Relaxed crystal structures

HfF4 (P42/m), relaxed in r2SCAN0:
{"group": "P4_2/m", "cell": {"a": 7.834, "c": 7.656}, "sites": [["Hf", "8k", 0.1807, 0.3175, 0.2304], ["F", "4i", 0, 0.5, 0.2978], ["F", "4j", 0.1644, 0.461, 0], ["F", "4j", 0.2087, 0.1724, 0], ["F", "4j", 0.3182, 0.8053, 0], ["F", "8k", 0.0599, 0.7881, 0.1933], ["F", "8k", 0.2963, 0.5622, 0.2869]]}

Ag7Hf6F31 (R-3), relaxed in r2SCAN0:
{"group": "R-3", "cell": {"a": 13.848, "c": 9.748}, "sites": [["Ag", "3a", 0, 0, 0], ["Ag", "18f", 0.0303, 0.446, 0.6561], ["Hf", "18f", 0.0545, 0.8664, 0.3305], ["F", "3b", 0, 0, 0.5], ["F", "18f", 0.0228, 0.4481, 0.9272], ["F", "18f", 0.0363, 0.9116, 0.7139], ["F", "18f", 0.0422, 0.4296, 0.4016], ["F", "18f", 0.0474, 0.2095, 0.4975], ["F", "18f", 0.0549, 0.8763, 0.121]]}

PrHfF7 (P21), relaxed in r2SCAN0:
{"group": "P2_1", "cell": {"a": 6.265, "b": 5.824, "c": 8.421, "beta": 102.35}, "sites": [["Pr", "2a", 0.1589, 0, 0.1881], ["Hf", "2a", 0.3097, 0.9899, 0.7237], ["F", "2a", 0.0687, 0.2174, 0.713], ["F", "2a", 0.0636, 0.3237, 0.0295], ["F", "2a", 0.1015, 0.7265, 0.7076], ["F", "2a", 0.2626, 0.999, 0.4826], ["F", "2a", 0.3536, 0.9806, 0.9653], ["F", "2a", 0.4583, 0.2541, 0.2701], ["F", "2a", 0.4551, 0.7276, 0.2567]]}

Ca3AgHf3F20 (P63/m), relaxed in r2SCAN0:
{"group": "P6_3/m", "cell": {"a": 10.554, "c": 8.399}, "sites": [["Ag", "2a", 0, 0, 0.25], ["Ca", "6h", 0.1642, 0.4333, 0.25], ["Hf", "6h", 0.4155, 0.2776, 0.25], ["F", "2b", 0, 0, 0], ["F", "2c", "1/3", "2/3", 0.25], ["F", "6h", 0.0326, 0.7997, 0.25], ["F", "6h", 0.0584, 0.5867, 0.25], ["F", "6h", 0.2824, 0.0576, 0.25], ["F", "6h", 0.551, 0.1849, 0.25], ["F", "12i", 0.1448, 0.4257, 0.5145]]}

K2HfF6 (C2/c), relaxed in r2SCAN0:
{"group": "C2/c", "cell": {"a": 6.535, "b": 11.344, "c": 6.85, "beta": 90.91}, "sites": [["K", "8f", 0.0222, 0.1565, 0.0029], ["Hf", "4e", 0, 0.4527, 0.25], ["F", "8f", 0.0366, 0.4017, 0.9543], ["F", "8f", 0.1896, 0.3078, 0.2786], ["F", "8f", 0.2104, 0.0143, 0.2838]]}

K2HfF6 (P-3m1), relaxed in r2SCAN0:
{"group": "P-3m1", "cell": {"a": 5.916, "c": 4.611}, "sites": [["K", "2d", "1/3", "2/3", 0.3126], ["Hf", "1a", 0, 0, 0], ["F", "6i", 0.1629, 0.8371, 0.7642]]}
